Relaxed surfaces of CaBi4O9 (Cmc21)

Miller indices refer to the conventional cell with roughly a = 25.6 Å, b = 5.7 Å, c = 5.7 Å. A slab's termination, or an adsorbate's site, needn't be the most stable one. Unless it was free, the lattice is the bulk crystal's, which may come from another functional.

A (100) slab (16 Bi, 4 Ca and 36 O atoms), relaxed in r2SCAN with the first 24 atoms held:
56
Lattice="7.9471 0 0 0.0634 7.9469 0 0 0 27.9014" pbc="T T F"
O 5.468 2.804 12.194
O 0.844 3.458 12.194
O 1.526 6.777 12.194
O 4.85 7.432 12.194
O 1.849 1.149 14.033
O 3.166 3.826 14.033
O 5.854 5.122 14.033
O 7.171 7.8 14.033
Bi 1.161 3.114 14.163
Bi 5.125 3.123 14.163
Bi 1.183 7.096 14.163
Bi 5.166 7.087 14.163
O 4.821 1.169 14.846
O 7.152 2.825 14.846
O 0.879 5.142 14.846
O 3.21 6.798 14.846
Ca 2.969 0.892 16.293
Ca 6.86 0.975 16.293
O 1.7 2.88 16.293
O 4.896 3.663 16.293
Ca 2.918 4.948 16.293
Ca 6.974 4.865 16.293
O 5.705 6.854 16.293
O 0.954 7.637 16.293
O 2.735 1.716 7.508
O 3.41 4.726 7.673
Bi 4.327 2.842 8.294
Bi 1.105 2.62 8.548
Bi 4.556 6.319 8.491
Bi 0.873 6.784 8.672
O 6.873 7.031 9.432
O 1.013 0.752 9.679
O 4.704 0.907 9.85
O 2.901 6.756 9.836
O 7.002 2.716 9.914
O 2.741 2.939 9.908
O 4.979 4.781 9.85
O 0.853 4.991 9.872
Bi 6.573 0.766 10.897
Bi 2.959 0.639 11.107
Bi 6.731 4.43 11.105
Bi 2.53 4.798 11.223
O 0.909 5.11 17.588
O 3.169 6.806 17.711
O 4.804 1.216 17.822
O 7.165 2.722 17.827
Bi 5.133 3.148 18.273
Bi 1.207 3.156 18.448
Bi 1.193 7.057 18.381
O 1.865 1.159 18.649
O 3.245 3.845 18.614
Bi 5.174 7.025 18.577
O 7.229 7.732 18.571
O 5.924 4.968 18.665
O 0.779 4.586 20.291
O 1.538 5.648 20.271

A (510) slab (24 Bi, 6 Ca and 54 O atoms), relaxed in r2SCAN with the first 28 atoms held:
84
Lattice="5.6418 0 0 0 19.019 0 0 0 25.4231" pbc="T T F"
O 0.214 14.249 11.301
O 0.414 8.101 11.39
Bi 3.017 11.192 11.44
O 4.246 5.857 11.489
O 4.031 17.299 11.71
O 1.425 5.514 11.805
Ca 2.736 7.652 11.804
Bi 2.398 15.193 11.915
O 1.21 17.143 11.853
Bi 2.398 18.947 11.861
Bi 3.017 4.189 12.097
O 4.942 10.613 12.149
O 4.942 3.434 12.615
O 3.035 12.869 12.572
O 2.122 9.897 12.809
O 0.214 0.462 12.852
O 2.122 2.718 13.274
Bi 0.196 9.142 13.326
Bi 5.219 17.157 13.508
Ca 5.557 5.679 13.619
O 4.246 7.817 13.618
Bi 5.219 13.403 13.562
O 4.031 15.207 13.57
O 1.21 15.051 13.713
O 1.425 7.474 13.934
Bi 0.196 2.139 13.984
O 3.235 5.23 14.033
O 3.035 18.101 14.122
O 1.313 17.87 7.452
Bi 2.581 15.9 7.587
O 4.186 9.865 7.67
O 0.938 13.089 7.708
O 3.812 1.954 7.93
O 1.17 2.038 8.019
O 1.421 9.528 7.995
Ca 2.611 11.576 8.042
O 3.822 17.581 8.038
Bi 2.516 0.271 8.312
Bi 2.308 3.796 8.291
Bi 3.025 8.438 8.467
O 4.879 7.406 8.764
O 4.273 15.056 8.889
O 0.354 4.451 9.144
O 1.426 15.54 9.271
O 2.153 6.75 9.392
Bi 0.057 13.615 9.412
Bi 5.213 1.988 9.688
Ca 5.579 9.931 9.67
O 4.281 12.023 9.703
Bi 5.332 17.166 9.771
O 1.127 0.183 9.93
O 3.866 0.295 9.962
O 1.505 11.659 10.114
O 2.975 3.239 10.246
Bi 0.205 6.252 10.169
O 3.324 9.317 10.361
O 0.503 4.014 15.063
O 0.154 10.092 15.178
O 4.326 1.672 15.309
Bi 3.026 7.079 15.254
O 1.045 13.036 15.461
O 3.948 13.148 15.494
O 1.46 1.308 15.72
Bi 2.392 11.343 15.735
Bi 2.511 15.184 15.652
Ca 2.758 3.4 15.753
O 4.974 6.581 16.031
Bi 2.878 18.735 16.011
O 4.247 16.81 16.152
O 3.174 8.88 16.279
O 1.452 17.294 16.534
O 2.058 5.925 16.659
Bi 0.204 4.894 16.956
Bi 5.129 9.535 17.132
Bi 5.336 13.06 17.111
Ca 5.431 1.755 17.381
O 4.242 3.803 17.428
O 3.991 11.293 17.404
O 1.001 14.769 17.385
O 0.992 11.377 17.493
O 3.759 0.242 17.715
O 1.365 3.467 17.754
Bi 5.402 16.45 17.836
O 4.133 14.481 17.971

A (100) slab (8 Bi, 2 Ca and 18 O atoms), relaxed in r2SCAN with the first 10 atoms held:
28
Lattice="5.597 0 0 0 5.6418 0 0 0 26.0627" pbc="T T F"
Bi 1.582 2.398 11.103
Bi 4.015 5.219 11.103
O 1.86 0.214 12.194
O 3.737 3.035 12.194
O 0.487 2.122 14.033
O 5.11 4.942 14.033
Bi 1.393 0.196 14.163
Bi 4.204 3.017 14.163
O 3.031 1.425 14.846
O 2.566 4.246 14.846
O 5.001 3.592 7.289
O 4.368 0.773 7.626
Bi 0.483 5.266 8.074
Bi 4.292 2.462 8.833
O 2.857 3.839 9.749
O 5.516 4.096 9.848
O 2.902 1.203 9.916
O 0.109 1.302 9.876
O 0.776 0.443 16.222
Ca 1.474 2.764 16.304
Ca 4.125 5.505 16.295
O 4.745 3.221 16.388
O 3.057 1.339 17.689
O 2.53 4.272 17.772
Bi 1.371 0.237 18.213
O 0.664 2.104 18.644
Bi 4.252 2.975 18.574
O 5.218 4.997 18.684

A (310) slab (24 Bi, 6 Ca and 54 O atoms), relaxed in r2SCAN with the first 28 atoms held:
84
Lattice="5.6418 0 0 0 15.3758 0 0 0 28.5068" pbc="T T F"
O 4.246 10.603 12.199
O 4.942 6.108 12.307
Bi 2.398 2.524 12.441
O 1.425 10.349 12.589
O 4.031 0.89 12.701
Ca 5.557 8.532 12.727
O 1.21 0.774 12.878
O 2.122 5.576 13.122
O 0.214 13.209 13.056
O 3.235 8.198 13.238
O 0.214 3.286 13.269
Bi 2.398 14.275 13.419
Bi 3.017 10.28 13.945
Bi 0.196 5.191 13.953
Bi 5.219 1.196 14.479
O 3.035 12.185 14.628
O 0.414 7.273 14.659
O 3.035 2.262 14.841
O 4.942 9.895 14.775
O 4.031 14.697 15.019
Ca 2.736 6.939 15.17
O 1.21 14.581 15.196
O 4.246 5.123 15.308
Bi 5.219 12.947 15.457
O 2.122 9.363 15.59
O 1.425 4.868 15.698
Bi 3.017 3.656 16.308
Bi 0.196 8.759 16.278
O 4.7 13.747 7.579
Bi 2.333 5.743 8.031
O 2.343 11.972 8.022
O 4.749 9.483 8.112
Ca 0.086 11.484 8.056
O 0.178 14.416 8.103
O 0.008 0.357 8.248
O 3.881 3.932 8.17
O 1.223 3.888 8.279
O 2.087 8.315 8.397
O 0.182 6.273 8.624
Bi 2.6 2.203 8.667
Bi 0.267 8.268 9.246
Bi 2.976 13.403 9.248
Bi 5.269 4.314 9.725
Ca 3.075 9.946 9.757
O 3.229 15.287 9.802
O 0.783 10.439 10.023
O 4.507 12.236 9.955
O 2.943 5.468 10.083
O 4.079 2.328 10.326
O 1.277 2.221 10.478
O 4.308 8.177 10.639
Bi 5.316 0.655 10.832
O 1.689 13.131 10.847
O 1.365 7.874 11.079
Bi 3.007 6.807 11.643
Bi 0.247 11.761 11.578
O 4.25 7.564 16.917
Bi 2.435 14.947 17.115
O 4.864 3.107 17.233
O 1.414 7.341 17.348
Ca 5.559 5.503 17.388
O 4.038 13.273 17.437
O 1.229 13.222 17.602
O 0.086 10.152 17.804
O 2.04 2.652 17.891
O 3.243 5.27 17.975
O 0.237 0.291 18.082
Bi 2.447 11.378 18.18
Bi 3.05 7.286 18.674
Bi 0.179 2.173 18.835
Bi 5.306 13.56 19.158
O 3.041 9.204 19.335
O 0.378 4.355 19.477
O 5.061 7.062 19.532
O 3.013 14.821 19.457
Ca 2.751 3.906 19.696
O 4.01 11.723 19.703
O 1.072 11.665 19.787
Bi 5.268 10.059 19.884
O 4.23 2.207 20.228
O 2.262 6.228 20.467
O 1.453 2.005 20.567
Bi 0.263 5.84 20.922
Bi 2.996 0.688 21.019

A (511) slab (32 Bi, 8 Ca and 72 O atoms), relaxed in r2SCAN with the first 44 atoms held:
112
Lattice="7.9471 0 0 1.9076 16.2667 0 0 0 27.8007" pbc="T T F"
O 5.149 10.835 11.682
O 6.824 7.128 11.75
O 2.847 3.63 11.944
Bi 0.878 2.106 12.134
Bi 8.761 15.178 12.179
Bi 4.594 1.947 12.339
Bi 3.123 11.193 12.335
Bi 7.105 11.199 12.328
Ca 4.972 8.443 12.414
Bi 4.53 15.019 12.384
Ca 8.862 8.392 12.48
Bi 3.163 5.399 12.873
Bi 7.128 5.394 12.88
O 9.11 10.867 12.972
O 1.207 6.117 13.061
O 6.878 16.059 13.125
O 2.756 15.929 13.214
O 3.465 12.947 13.284
O 5.169 4.861 13.358
O 6.824 9.419 13.517
O 6.789 12.548 13.803
O 3.702 7.229 13.989
O 3.852 10.076 13.998
O 7.857 4.07 14.384
O 3.528 1.603 14.572
O 6.899 6.75 14.609
O 4.907 14.807 14.669
O 1.207 8.408 14.829
O 8.732 14.754 14.817
O 2.882 4.701 14.897
O 6.852 1.203 15.09
Bi 4.82 12.751 15.325
Bi 6.79 15.946 15.28
Bi 3.163 8.772 15.474
Bi 7.128 8.767 15.481
Bi 8.535 12.593 15.531
Bi 2.559 15.788 15.486
Ca 1.03 6.016 15.561
Ca 4.92 5.965 15.627
Bi 3.186 2.968 16.027
Bi 7.169 2.973 16.02
O 5.169 8.44 16.118
O 5.212 3.69 16.208
O 2.936 13.632 16.272
O 7.598 9.001 8.145
O 3.485 6.318 8.44
O 4.413 16.087 8.367
O 2.96 3.382 8.539
O 6.612 11.802 8.494
O 2.829 9.598 8.56
O 8.956 13.365 8.566
O 6.644 3.25 8.691
Ca 8.778 10.85 8.966
O 6.598 5.949 9.076
Bi 3.124 13.828 9.197
Bi 6.702 1.125 9.32
Bi 2.84 1.502 9.305
Bi 8.205 4.462 9.269
Ca 4.796 10.766 9.34
Bi 4.529 4.793 9.436
Bi 7.059 13.555 9.41
Bi 3.035 7.939 9.651
Bi 7.101 7.896 9.68
O 5.107 8.514 9.946
O 4.785 1.871 10.041
O 0.905 2.121 9.96
O 1.141 7.217 10.219
O 5.141 13.567 10.199
O 7.486 15.428 10.172
O 2.853 11.883 10.333
O 2.696 15.051 10.768
O 7.661 9.716 10.875
O 7.89 12.636 11.08
O 3.822 6.362 11.158
O 7.566 4.054 11.365
O 2.801 0.992 11.492
O 6.927 1.07 11.483
O 2.906 9.106 11.531
O 1.198 2.41 16.435
O 6.717 13.601 16.385
O 7.49 10.547 16.471
O 2.894 6.992 16.7
O 2.823 10.178 16.937
O 7.78 4.787 17.046
O 3.746 1.192 17.219
O 7.814 7.719 17.237
O 3.029 4.109 17.747
O 8.664 12.622 17.804
O 1.904 15.615 17.775
O 5.242 6.175 17.949
O 4.781 12.461 17.928
O 6.94 2.296 18.101
Bi 2.805 13.609 18.418
Bi 7.223 6.163 18.509
Bi 6.539 13.483 18.49
Bi 8.516 10.639 18.632
Bi 3.223 6.484 18.748
Bi 4.145 10.166 18.655
Ca 1.058 3.57 18.858
Ca 5.04 3.669 19
O 4.726 14.832 18.972
O 7.253 15.347 19.012
Bi 3.387 0.537 19.11
O 1.232 6.041 19.16
Bi 7.266 0.583 19.267
O 3.22 8.387 19.413
O 2.54 11.259 19.385
O 1.53 1.352 19.545
O 6.988 11.87 19.676
O 6.971 4.652 19.796
O 4.712 1.64 20.082
O 3.68 5.165 20.145
